Relaxed structures from a DFT study of S substituting for Si at the coincidence interface of Pnma NiSi(010) with Ta-terminated WC-type TaN(0001)

They can include metastable forms and reference structures, such as a clean host or a free molecule. Learned potentials proposed many of the starting structures, and made any amorphous part.

A slab (N57Ni72Si72Ta76), relaxed in r2SCAN with the first 58 atoms held:
277
Lattice="5.1101 5.5699 0 -15.3303 11.1397 0 0 0 34.4" pbc="T T F"
N -0.074 0.085 13.691
N -1.903 2.437 13.698
N 1.021 2.714 13.693
N -3.801 4.75 13.738
N -0.84 5.051 13.725
N 2.139 5.364 13.677
N 0.242 7.666 13.691
N -10.554 9.184 13.733
N -7.588 9.476 13.725
N -4.634 9.766 13.745
N -12.416 11.509 13.699
N -9.488 11.824 13.68
N -6.497 12.125 13.7
N -11.359 14.149 13.678
N -8.415 14.457 13.674
N -8.675 6.841 13.757
N -5.695 7.109 13.754
N -2.747 7.384 13.77
N -1.7 10.045 13.775
Ta 0.819 4.392 15.137
Ta 1.862 7.042 15.098
Ta -7.904 11.197 15.1
Ta -12.706 13.131 15.128
Ta -9.766 13.466 15.105
Ta -6.839 13.784 15.136
Ta -0.34 1.745 15.156
Ta -2.147 4.115 15.248
Ta 3.726 4.629 15.182
Ta -7.13 6.185 15.24
Ta -4.139 6.348 15.224
Ta -1.116 6.737 15.195
Ta -8.928 8.512 15.241
Ta -5.986 8.781 15.188
Ta -3.072 9.076 15.245
Ta -0.087 9.301 15.15
Ta -13.846 10.562 15.159
Ta -10.824 10.837 15.226
Ta -4.951 11.445 15.183
Si 2.403 5.701 17.246
Ni -6.505 12.171 17.19
Ni 1.123 1.718 17.268
Si -0.159 3.743 17.339
Ni 0.737 7.537 17.307
Si -10.601 8.76 17.346
Si -7.922 10.109 17.319
Si -12.514 11.301 17.301
Si -9.82 14.911 17.269
Ni -1.857 2.303 17.388
Si -2.525 5.937 17.367
Si -5.017 9.732 17.426
Si -2.6 10.581 17.409
Ni -8.991 12.522 17.361
Ni -11.563 13.456 17.361
Si -5.064 4.278 17.529
Ni -9.11 6.964 17.486
Ni -4.237 7.472 17.526
Ni -6.747 7.99 17.485
Ni -1.676 8.162 17.463
Ta -0.317 1.745 6.504
Ta -5.16 3.797 6.535
Ta -2.203 4.093 6.522
Ta 0.757 4.385 6.508
Ta 3.72 4.674 6.5
Ta -7.036 6.136 6.544
Ta -4.082 6.434 6.542
Ta -1.127 6.73 6.529
Ta 1.832 7.024 6.513
Ta -8.913 8.476 6.529
Ta -5.958 8.771 6.54
Ta -3.004 9.069 6.544
Ta -13.758 10.533 6.501
Ta -10.796 10.822 6.509
Ta -7.837 11.113 6.519
Ta -4.88 11.408 6.535
Ta -12.685 13.173 6.5
Ta -9.722 13.462 6.502
Ta -6.761 13.753 6.514
N -0.049 0.083 7.969
N -1.935 2.432 7.981
N 1.026 2.723 7.971
N -3.819 4.775 8.005
N -0.861 5.069 7.99
N 2.1 5.362 7.974
N -8.652 6.82 8.007
N -5.698 7.114 8.014
N -2.743 7.412 8.011
N 0.214 7.707 7.996
N -10.532 9.165 7.986
N -7.575 9.456 7.999
N -4.619 9.752 8.011
N -1.666 10.049 8.014
N -12.418 11.513 7.971
N -9.458 11.803 7.977
N -6.498 12.096 7.99
N -11.344 14.153 7.967
N -8.382 14.444 7.972
Ta -0.329 1.746 9.38
Ta -5.173 3.797 9.415
Ta -2.214 4.091 9.402
Ta 0.746 4.385 9.385
Ta 3.705 4.677 9.376
Ta -7.054 6.139 9.427
Ta -4.097 6.434 9.424
Ta -1.139 6.729 9.409
Ta 1.821 7.023 9.388
Ta -8.934 8.484 9.41
Ta -5.976 8.777 9.421
Ta -3.021 9.071 9.427
Ta -13.776 10.539 9.378
Ta -10.817 10.83 9.388
Ta -7.858 11.123 9.395
Ta -4.899 11.416 9.414
Ta -12.701 13.177 9.376
Ta -9.742 13.469 9.377
Ta -6.782 13.762 9.39
N -0.055 0.083 10.825
N -1.933 2.433 10.835
N 1.021 2.723 10.825
N 2.099 5.359 10.825
N -10.543 9.173 10.845
N -12.426 11.514 10.828
N -9.472 11.806 10.831
N -6.507 12.104 10.843
N -11.352 14.155 10.82
N -8.392 14.45 10.824
N -3.821 4.771 10.867
N -0.863 5.066 10.851
N -8.66 6.827 10.871
N -5.705 7.114 10.878
N -2.748 7.409 10.877
N 0.211 7.704 10.851
N -7.586 9.46 10.856
N -4.627 9.754 10.873
N -1.673 10.047 10.881
Ta -0.326 1.746 12.269
Ta -5.168 3.787 12.303
Ta -2.205 4.087 12.304
Ta 0.755 4.381 12.273
Ta 3.706 4.676 12.267
Ta -7.055 6.138 12.331
Ta -4.094 6.426 12.326
Ta -1.135 6.72 12.303
Ta 1.833 7.02 12.264
Ta -8.935 8.492 12.311
Ta -5.978 8.777 12.313
Ta -3.019 9.066 12.332
Ta -13.778 10.54 12.27
Ta -10.822 10.831 12.289
Ta -7.861 11.127 12.272
Ta -4.901 11.421 12.305
Ta -12.703 13.176 12.261
Ta -9.748 13.473 12.254
Ta -6.784 13.772 12.279
Si -0.545 1.046 18.799
Ni 3.727 4.467 18.813
Si 2.024 2.964 18.88
Ni -14.126 10.645 18.912
Si -7.964 13.871 18.886
Si -3.297 3.03 19.01
Ni -1.585 4.53 19.004
Ni 0.971 5.104 18.958
Si -0.664 6.731 18.989
Ni -11.558 10.011 19.03
Si -10.638 12.147 18.982
Ni -4.054 5.285 19.204
Si -5.768 6.775 19.158
Si -8.242 8.36 19.19
Si -3.162 8.544 19.216
Ni -6.537 10.017 19.182
Si -5.62 12.208 19.247
Ni -1.456 10.091 19.287
Ni -9.006 10.614 19.258
Ni -3.977 10.703 19.327
Ni 1.034 1.638 20.54
Ni -1.575 2.316 20.514
Si 2.683 5.696 20.509
Ni -11.706 13.487 20.548
Si 0.111 3.806 20.586
Si -12.584 11.29 20.628
Si -10.011 14.989 20.555
Ni 0.985 7.246 20.672
Ni -9.141 12.815 20.709
Si -4.962 3.888 20.835
Si -2.41 5.793 20.762
Ni -1.546 7.951 20.813
Si -10.07 9.404 20.797
Si -7.463 11.285 20.849
Ni -6.634 13.487 20.821
Si -7.487 5.765 20.934
Ni -9.191 7.234 20.947
Ni -4.113 7.276 20.883
Ni -6.646 7.937 20.933
Si -4.986 9.454 20.921
Si -0.584 1.058 22.188
Si 1.983 2.894 22.219
Ni 3.666 4.434 22.188
Ni 1.11 5.101 22.227
Si -3.109 2.939 22.302
Ni -1.433 4.444 22.294
Ni -14.236 10.706 22.271
Si -10.81 12.231 22.295
Si -0.56 6.631 22.389
Ni -11.689 10.047 22.39
Ni -9.116 10.735 22.427
Si -8.268 14.115 22.381
Ni -3.984 5.14 22.478
Si -3.111 8.516 22.54
Si -8.217 8.568 22.546
Ni -1.424 10.035 22.548
Si -5.713 12.23 22.542
Si -5.671 6.662 22.589
Ni -6.548 10.054 22.596
Ni -3.997 10.703 22.592
Ni 0.961 1.648 23.93
Ni -1.492 2.316 23.882
Si 0.158 3.86 23.916
Si 2.732 5.672 23.872
Ni -11.785 13.495 23.901
Ni 1.083 7.214 23.955
Si -12.718 11.289 24.022
Ni -9.251 12.867 24.023
Si -10.109 15.049 23.987
Si -2.355 5.733 24.055
Ni -9.178 7.274 24.119
Ni -1.452 7.897 24.109
Si -10.118 9.498 24.102
Ni -6.696 13.562 24.129
Si -4.872 3.851 24.165
Ni -4.049 7.216 24.219
Si -4.972 9.399 24.236
Si -7.549 11.384 24.188
Si -7.457 5.709 24.277
Ni -6.633 7.899 24.308
Si 1.951 2.942 25.512
Ni 1.166 5.093 25.538
Si -2.901 2.884 25.565
Ni -1.324 4.52 25.594
Ni 3.624 4.479 25.579
Si -10.926 12.261 25.633
Si -0.759 1.073 25.69
Ni -11.788 10.094 25.711
Ni -14.327 10.664 25.732
Ni -4.007 10.728 25.723
Si -0.344 6.689 25.812
Si -3.037 8.599 25.764
Si -8.355 8.661 25.761
Ni -9.182 10.778 25.755
Si -5.551 12.416 25.815
Si -8.353 14.08 25.801
Ni -3.873 5.002 25.919
Ni -1.248 9.935 25.86
Ni -6.608 10.136 25.871
Si -5.653 6.484 25.951
Ni 0.96 1.656 27.05
Ni 2.168 6.785 27.098
Ni -3.991 7.249 27.234
Ni -6.813 7.907 27.179
Ni -11.951 13.624 27.196
Si 0.022 3.736 27.32
Ni -1.452 7.873 27.306
Ni -9.477 12.732 27.306
Ni -6.677 13.662 27.292
Si -2.234 5.801 27.409
Si -7.57 11.593 27.382
Si -10.18 14.906 27.404
Si 0.498 8.882 27.452
Si -5.1 9.228 27.464
Si -12.519 11.45 27.548
Si 2.262 4.542 27.637
Ni -9.416 8.062 27.589
Ni -2.312 3.574 27.704
Si -10.426 10.155 27.676
Ni -3.013 9.669 27.833
Ni -5.331 11.39 27.806
Si -8.113 6.266 27.907
Si -1.027 1.631 28.182
Si -14.578 11.123 28.73

A slab (N57Ni72SSi71Ta76), relaxed in r2SCAN with the first 58 atoms held:
277
Lattice="5.1101 5.5699 0 -15.3303 11.1397 0 0 0 34.4" pbc="T T F"
N -0.074 0.085 13.691
N -1.903 2.437 13.698
N 1.021 2.714 13.693
N -3.801 4.75 13.738
N -0.84 5.051 13.725
N 2.139 5.364 13.677
N 0.242 7.666 13.691
N -10.554 9.184 13.733
N -7.588 9.476 13.725
N -4.634 9.766 13.745
N -12.416 11.509 13.699
N -9.488 11.824 13.68
N -6.497 12.125 13.7
N -11.359 14.149 13.678
N -8.415 14.457 13.674
N -8.675 6.841 13.757
N -5.695 7.109 13.754
N -2.747 7.384 13.77
N -1.7 10.045 13.775
Ta 0.819 4.392 15.137
Ta 1.862 7.042 15.098
Ta -7.904 11.197 15.1
Ta -12.706 13.131 15.128
Ta -9.766 13.466 15.105
Ta -6.839 13.784 15.136
Ta -0.34 1.745 15.156
Ta -2.147 4.115 15.248
Ta 3.726 4.629 15.182
Ta -7.13 6.185 15.24
Ta -4.139 6.348 15.224
Ta -1.116 6.737 15.195
Ta -8.928 8.512 15.241
Ta -5.986 8.781 15.188
Ta -3.072 9.076 15.245
Ta -0.087 9.301 15.15
Ta -13.846 10.562 15.159
Ta -10.824 10.837 15.226
Ta -4.951 11.445 15.183
Si 2.403 5.701 17.246
Ni -6.505 12.171 17.19
Ni 1.123 1.718 17.268
Si -0.159 3.743 17.339
Ni 0.737 7.537 17.307
Si -10.601 8.76 17.346
Si -7.922 10.109 17.319
Si -12.514 11.301 17.301
Si -9.82 14.911 17.269
Ni -1.857 2.303 17.388
Si -2.525 5.937 17.367
Si -5.017 9.732 17.426
Si -2.6 10.581 17.409
Ni -8.991 12.522 17.361
Ni -11.563 13.456 17.361
Si -5.064 4.278 17.529
Ni -9.11 6.964 17.486
Ni -4.237 7.472 17.526
Ni -6.747 7.99 17.485
Ni -1.676 8.162 17.463
Ta -0.317 1.745 6.504
Ta -5.16 3.797 6.535
Ta -2.203 4.093 6.522
Ta 0.757 4.385 6.508
Ta 3.72 4.674 6.5
Ta -7.036 6.136 6.544
Ta -4.082 6.434 6.542
Ta -1.127 6.73 6.529
Ta 1.832 7.024 6.513
Ta -8.913 8.476 6.529
Ta -5.958 8.771 6.54
Ta -3.004 9.069 6.544
Ta -13.758 10.533 6.501
Ta -10.797 10.822 6.509
Ta -7.837 11.113 6.519
Ta -4.88 11.408 6.534
Ta -12.685 13.173 6.5
Ta -9.722 13.462 6.502
Ta -6.761 13.753 6.514
N -0.049 0.083 7.969
N -1.935 2.432 7.981
N 1.026 2.723 7.971
N -3.819 4.775 8.005
N -0.861 5.069 7.99
N 2.1 5.362 7.974
N -8.652 6.82 8.007
N -5.698 7.114 8.014
N -2.743 7.412 8.011
N 0.214 7.707 7.996
N -10.532 9.165 7.986
N -7.576 9.456 7.999
N -4.62 9.752 8.011
N -1.666 10.049 8.014
N -12.418 11.513 7.971
N -9.458 11.803 7.977
N -6.498 12.096 7.99
N -11.344 14.153 7.967
N -8.382 14.444 7.972
Ta -0.329 1.746 9.38
Ta -5.173 3.797 9.415
Ta -2.214 4.091 9.402
Ta 0.746 4.385 9.385
Ta 3.705 4.677 9.376
Ta -7.054 6.139 9.427
Ta -4.097 6.434 9.424
Ta -1.139 6.729 9.409
Ta 1.821 7.023 9.388
Ta -8.934 8.484 9.41
Ta -5.977 8.777 9.42
Ta -3.021 9.071 9.427
Ta -13.776 10.539 9.378
Ta -10.817 10.83 9.387
Ta -7.858 11.123 9.395
Ta -4.899 11.416 9.414
Ta -12.701 13.177 9.376
Ta -9.742 13.469 9.376
Ta -6.782 13.762 9.39
N -0.055 0.083 10.824
N -1.933 2.433 10.835
N 1.021 2.723 10.825
N 2.099 5.359 10.825
N -10.544 9.173 10.845
N -12.426 11.514 10.828
N -9.472 11.806 10.831
N -6.507 12.104 10.843
N -11.352 14.155 10.82
N -8.393 14.45 10.824
N -3.821 4.771 10.867
N -0.863 5.066 10.851
N -8.66 6.827 10.871
N -5.705 7.114 10.878
N -2.748 7.409 10.877
N 0.211 7.704 10.851
N -7.586 9.46 10.856
N -4.627 9.754 10.873
N -1.673 10.048 10.881
Ta -0.326 1.747 12.269
Ta -5.168 3.787 12.303
Ta -2.205 4.087 12.304
Ta 0.755 4.381 12.273
Ta 3.706 4.676 12.267
Ta -7.055 6.138 12.331
Ta -4.094 6.426 12.326
Ta -1.135 6.72 12.303
Ta 1.833 7.02 12.264
Ta -8.935 8.492 12.311
Ta -5.978 8.777 12.313
Ta -3.019 9.066 12.332
Ta -13.778 10.54 12.27
Ta -10.822 10.831 12.289
Ta -7.861 11.127 12.272
Ta -4.901 11.421 12.305
Ta -12.703 13.177 12.261
Ta -9.748 13.473 12.253
Ta -6.785 13.772 12.279
Si -0.548 1.064 18.819
Ni 3.727 4.48 18.808
Si 2.022 2.976 18.877
Ni -14.13 10.662 18.912
Si -7.928 13.868 18.854
Si -3.295 3.015 19.021
Ni -1.587 4.528 19.004
Ni 0.97 5.108 18.962
Si -0.665 6.731 18.999
Ni -11.554 10.021 19.028
Si -10.637 12.154 18.975
Ni -4.054 5.268 19.216
Si -5.766 6.763 19.157
Si -8.24 8.356 19.183
Si -3.155 8.517 19.229
Ni -6.537 10.003 19.181
Si -5.618 12.187 19.236
Ni -1.455 10.071 19.29
Ni -9.003 10.617 19.256
Ni -3.976 10.681 19.321
Si 2.682 5.7 20.524
Ni -11.698 13.517 20.537
Ni 1.036 1.666 20.554
Ni -1.572 2.328 20.551
Si 0.106 3.838 20.615
Si -12.573 11.327 20.608
Si -10.006 15.016 20.557
Ni 0.987 7.238 20.7
Ni -9.126 12.833 20.672
Si -2.407 5.755 20.787
Ni -1.545 7.925 20.838
Si -10.062 9.384 20.77
Si -7.458 11.284 20.834
Ni -6.628 13.481 20.806
Si -4.961 3.873 20.851
Si -7.495 5.744 20.929
Ni -9.197 7.218 20.924
Ni -4.112 7.245 20.897
Ni -6.656 7.914 20.933
Si -4.993 9.426 20.906
Si -0.587 1.088 22.224
Si 2.012 2.932 22.213
Ni 3.673 4.471 22.216
Ni 1.122 5.107 22.289
Ni -11.662 10.072 22.348
Ni -14.206 10.744 22.251
Si -10.777 12.285 22.281
Si -8.246 14.14 22.345
Si -3.112 2.91 22.351
Ni -1.436 4.426 22.363
Si -0.562 6.605 22.417
Ni -9.119 10.732 22.38
Ni -3.99 5.11 22.507
Si -8.243 8.541 22.544
Si -3.136 8.508 22.535
Si -5.716 12.211 22.52
Si -5.685 6.625 22.573
Ni -6.558 10.032 22.575
Ni -1.444 10.008 22.556
Ni -4.017 10.69 22.57
Ni 1.035 1.679 23.887
Ni -11.753 13.56 23.949
Si -10.09 15.092 23.926
Ni -1.507 2.318 23.959
Si 0.184 3.819 23.959
Si 2.749 5.668 23.971
Ni 1.074 7.188 24.019
Si -12.558 11.371 23.968
Ni -9.218 12.906 24
Si -2.35 5.652 24.142
Ni -9.236 7.246 24.15
Ni -1.484 7.857 24.124
Si -10.128 9.48 24.052
Si -7.582 11.353 24.139
Ni -6.691 13.546 24.113
Si -4.929 3.817 24.171
Si -7.544 5.715 24.241
Ni -4.049 7.189 24.18
Ni -6.654 7.894 24.239
Si -4.962 9.393 24.248
Ni -14.175 10.808 25.482
Si -0.601 1.087 25.635
Ni 1.181 5.003 25.596
Si 2.011 2.765 25.707
Si -3.051 2.859 25.726
Ni 3.676 4.479 25.689
Si -8.366 8.637 25.749
Ni -11.69 10.173 25.743
Ni -9.179 10.749 25.668
Si -10.713 12.434 25.663
Si -8.324 14.245 25.698
Ni -1.349 4.355 25.755
Si -0.433 6.551 25.752
Si -3.06 8.481 25.794
Ni -6.631 10.062 25.79
Si -5.769 12.222 25.764
Ni -3.952 5.048 25.855
Si -5.638 6.577 25.883
Ni -1.413 10.003 25.854
Ni -4.06 10.702 25.881
Ni -6.787 7.947 27.19
Ni 0.926 1.415 27.296
Ni -1.492 2.314 27.34
Ni -3.982 7.165 27.323
Ni 1.144 7.186 27.327
Ni -9.338 7.392 27.292
Ni -1.441 7.724 27.339
Ni -6.827 13.538 27.274
Ni -11.599 13.755 27.338
Si -4.9 3.642 27.385
Si 0.297 3.666 27.387
Si -2.263 5.651 27.399
Si -12.466 11.562 27.386
Si -10.071 15.791 27.449
Si -7.601 5.95 27.49
Si -10.185 9.446 27.487
Si -7.948 11.456 27.54
Si 2.385 4.8 27.61
Si -5.058 9.201 27.553
Ni -5.809 11.231 27.846
Ni -10.225 11.65 27.781
Ni -2.931 9.459 27.88
Si -9.166 13.639 27.911
S 2.618 6.56 28.835

A slab (N57Ni72Si72Ta76), relaxed in r2SCAN with the first 58 atoms held:
277
Lattice="5.1101 5.5699 0 -15.3303 11.1397 0 0 0 34.4" pbc="T T F"
N -0.074 0.085 13.691
N -1.903 2.437 13.698
N 1.021 2.714 13.693
N -3.801 4.75 13.738
N -0.84 5.051 13.725
N 2.139 5.364 13.677
N 0.242 7.666 13.691
N -10.554 9.184 13.733
N -7.588 9.476 13.725
N -4.634 9.766 13.745
N -12.416 11.509 13.699
N -9.488 11.824 13.68
N -6.497 12.125 13.7
N -11.359 14.149 13.678
N -8.415 14.457 13.674
N -8.675 6.841 13.757
N -5.695 7.109 13.754
N -2.747 7.384 13.77
N -1.7 10.045 13.775
Ta 0.819 4.392 15.137
Ta 1.862 7.042 15.098
Ta -7.904 11.197 15.1
Ta -12.706 13.131 15.128
Ta -9.766 13.466 15.105
Ta -6.839 13.784 15.136
Ta -0.34 1.745 15.156
Ta -2.147 4.115 15.248
Ta 3.726 4.629 15.182
Ta -7.13 6.185 15.24
Ta -4.139 6.348 15.224
Ta -1.116 6.737 15.195
Ta -8.928 8.512 15.241
Ta -5.986 8.781 15.188
Ta -3.072 9.076 15.245
Ta -0.087 9.301 15.15
Ta -13.846 10.562 15.159
Ta -10.824 10.837 15.226
Ta -4.951 11.445 15.183
Si 2.403 5.701 17.246
Ni -6.505 12.171 17.19
Ni 1.123 1.718 17.268
Si -0.159 3.743 17.339
Ni 0.737 7.537 17.307
Si -10.601 8.76 17.346
Si -7.922 10.109 17.319
Si -12.514 11.301 17.301
Si -9.82 14.911 17.269
Ni -1.857 2.303 17.388
Si -2.525 5.937 17.367
Si -5.017 9.732 17.426
Si -2.6 10.581 17.409
Ni -8.991 12.522 17.361
Ni -11.563 13.456 17.361
Si -5.064 4.278 17.529
Ni -9.11 6.964 17.486
Ni -4.237 7.472 17.526
Ni -6.747 7.99 17.485
Ni -1.676 8.162 17.463
Ta -0.317 1.745 6.504
Ta -5.16 3.797 6.535
Ta -2.203 4.093 6.522
Ta 0.757 4.385 6.508
Ta 3.72 4.674 6.5
Ta -7.036 6.135 6.544
Ta -4.082 6.434 6.542
Ta -1.127 6.73 6.529
Ta 1.832 7.024 6.513
Ta -8.913 8.476 6.529
Ta -5.958 8.771 6.54
Ta -3.004 9.069 6.544
Ta -13.758 10.533 6.501
Ta -10.796 10.822 6.509
Ta -7.837 11.113 6.519
Ta -4.88 11.408 6.535
Ta -12.685 13.173 6.5
Ta -9.722 13.462 6.502
Ta -6.761 13.753 6.514
N -0.048 0.083 7.969
N -1.935 2.432 7.981
N 1.026 2.723 7.971
N -3.819 4.775 8.005
N -0.861 5.07 7.99
N 2.1 5.362 7.974
N -8.652 6.82 8.007
N -5.698 7.114 8.014
N -2.743 7.412 8.011
N 0.214 7.707 7.996
N -10.532 9.165 7.986
N -7.575 9.456 7.999
N -4.619 9.752 8.011
N -1.666 10.049 8.014
N -12.418 11.513 7.971
N -9.458 11.803 7.977
N -6.498 12.096 7.99
N -11.344 14.153 7.967
N -8.382 14.444 7.972
Ta -0.329 1.746 9.38
Ta -5.173 3.797 9.415
Ta -2.214 4.091 9.402
Ta 0.746 4.385 9.385
Ta 3.705 4.677 9.376
Ta -7.054 6.139 9.427
Ta -4.097 6.434 9.424
Ta -1.139 6.729 9.409
Ta 1.821 7.023 9.388
Ta -8.934 8.484 9.41
Ta -5.976 8.777 9.421
Ta -3.021 9.071 9.427
Ta -13.776 10.539 9.378
Ta -10.817 10.83 9.388
Ta -7.858 11.123 9.395
Ta -4.899 11.416 9.414
Ta -12.701 13.177 9.376
Ta -9.742 13.469 9.376
Ta -6.782 13.762 9.39
N -0.055 0.083 10.825
N -1.933 2.433 10.835
N 1.022 2.723 10.825
N 2.1 5.359 10.825
N -10.544 9.173 10.845
N -12.426 11.514 10.828
N -9.472 11.806 10.831
N -6.507 12.104 10.843
N -11.352 14.155 10.82
N -8.392 14.45 10.824
N -3.821 4.771 10.867
N -0.863 5.066 10.851
N -8.66 6.827 10.871
N -5.705 7.114 10.878
N -2.748 7.409 10.877
N 0.211 7.704 10.851
N -7.586 9.46 10.856
N -4.627 9.754 10.873
N -1.673 10.047 10.881
Ta -0.326 1.746 12.269
Ta -5.168 3.787 12.303
Ta -2.205 4.087 12.304
Ta 0.755 4.381 12.273
Ta 3.706 4.676 12.267
Ta -7.055 6.138 12.331
Ta -4.093 6.426 12.326
Ta -1.135 6.72 12.303
Ta 1.833 7.02 12.264
Ta -8.935 8.492 12.311
Ta -5.978 8.777 12.313
Ta -3.019 9.066 12.332
Ta -13.778 10.54 12.27
Ta -10.822 10.831 12.289
Ta -7.861 11.127 12.272
Ta -4.901 11.421 12.305
Ta -12.703 13.177 12.261
Ta -9.748 13.473 12.254
Ta -6.784 13.772 12.279
Si -0.543 1.061 18.813
Ni 3.733 4.478 18.803
Si 2.027 2.975 18.876
Ni -14.125 10.658 18.911
Si -7.923 13.86 18.859
Si -3.294 3.023 19.016
Ni -1.585 4.531 19.006
Ni 0.973 5.11 18.963
Si -0.665 6.732 18.996
Ni -11.553 10.016 19.028
Si -10.636 12.149 18.975
Ni -4.056 5.273 19.214
Si -5.774 6.763 19.156
Si -8.244 8.349 19.186
Si -3.159 8.525 19.224
Ni -6.541 9.998 19.184
Si -5.625 12.185 19.24
Ni -1.458 10.075 19.287
Ni -9.007 10.607 19.259
Ni -3.981 10.683 19.321
Ni 1.045 1.662 20.549
Ni -1.568 2.329 20.541
Si 2.697 5.703 20.515
Ni -11.692 13.509 20.537
Si 0.111 3.832 20.607
Si -12.569 11.316 20.612
Si -10.002 15.009 20.554
Ni 0.992 7.243 20.685
Ni -9.128 12.823 20.678
Si -4.968 3.875 20.843
Si -2.409 5.769 20.78
Ni -1.548 7.934 20.828
Si -10.069 9.378 20.779
Si -7.464 11.269 20.844
Ni -6.631 13.47 20.816
Si -7.501 5.741 20.932
Ni -9.202 7.212 20.931
Ni -4.12 7.252 20.888
Ni -6.661 7.911 20.937
Si -4.998 9.429 20.913
Si -0.57 1.084 22.21
Si 2.021 2.928 22.207
Ni 3.69 4.468 22.21
Si -3.111 2.928 22.331
Ni -1.432 4.438 22.346
Ni 1.131 5.117 22.255
Ni -14.201 10.737 22.253
Si -10.788 12.26 22.283
Si -8.252 14.132 22.347
Si -0.556 6.623 22.402
Ni -11.672 10.06 22.37
Ni -9.126 10.711 22.394
Ni -3.999 5.124 22.488
Si -3.14 8.507 22.535
Si -5.716 12.197 22.531
Si -5.696 6.629 22.58
Si -8.244 8.519 22.563
Ni -6.562 10.017 22.587
Ni -1.448 10.011 22.559
Ni -4.016 10.682 22.587
Ni 1.029 1.684 23.897
Ni -1.487 2.328 23.925
Si 0.215 3.831 23.919
Si 2.777 5.701 23.926
Ni -11.752 13.543 23.925
Si -10.068 15.09 23.944
Ni 1.084 7.201 23.988
Si -12.606 11.353 23.999
Ni -9.225 12.887 23.986
Si -2.368 5.706 24.083
Ni -1.479 7.884 24.116
Si -10.14 9.46 24.066
Ni -6.701 13.526 24.118
Si -4.917 3.833 24.165
Ni -9.238 7.226 24.175
Ni -4.062 7.195 24.194
Si -7.59 11.335 24.152
Si -7.534 5.688 24.279
Ni -6.654 7.87 24.268
Si -4.969 9.388 24.267
Ni 1.214 5.054 25.538
Ni -1.347 4.417 25.581
Ni 3.707 4.47 25.602
Ni -14.22 10.802 25.619
Si -0.638 1.124 25.67
Si -3.002 2.847 25.66
Si 2.01 2.835 25.67
Si -0.405 6.58 25.742
Ni -11.721 10.159 25.748
Ni -9.201 10.74 25.674
Si -10.73 12.439 25.654
Si -8.332 14.211 25.683
Si -3.038 8.472 25.808
Si -8.381 8.626 25.77
Ni -6.639 10.038 25.794
Si -5.793 12.207 25.782
Ni -3.932 5.011 25.878
Si -5.621 6.551 25.919
Ni -1.367 9.968 25.891
Ni -4.071 10.691 25.908
Ni -6.795 7.931 27.199
Ni 0.886 1.591 27.29
Ni -1.458 2.558 27.281
Si 0.256 3.879 27.329
Ni 1.388 7.016 27.262
Ni -3.937 7.138 27.326
Ni -9.355 7.363 27.307
Si -12.572 11.562 27.347
Ni -6.864 13.513 27.296
Ni -11.694 13.738 27.314
Si -4.76 3.478 27.386
Si -2.193 5.591 27.365
Ni -1.4 7.694 27.368
Si -7.597 5.924 27.499
Si -10.213 9.425 27.482
Si 2.426 4.735 27.571
Si -5.057 9.178 27.553
Si -8.021 11.473 27.572
Si -10.296 15.873 27.59
Ni -5.875 11.203 27.848
Ni -10.312 11.64 27.755
Si -9.298 13.693 27.843
Ni -2.93 9.425 27.886
Si 3.633 6.462 28.676
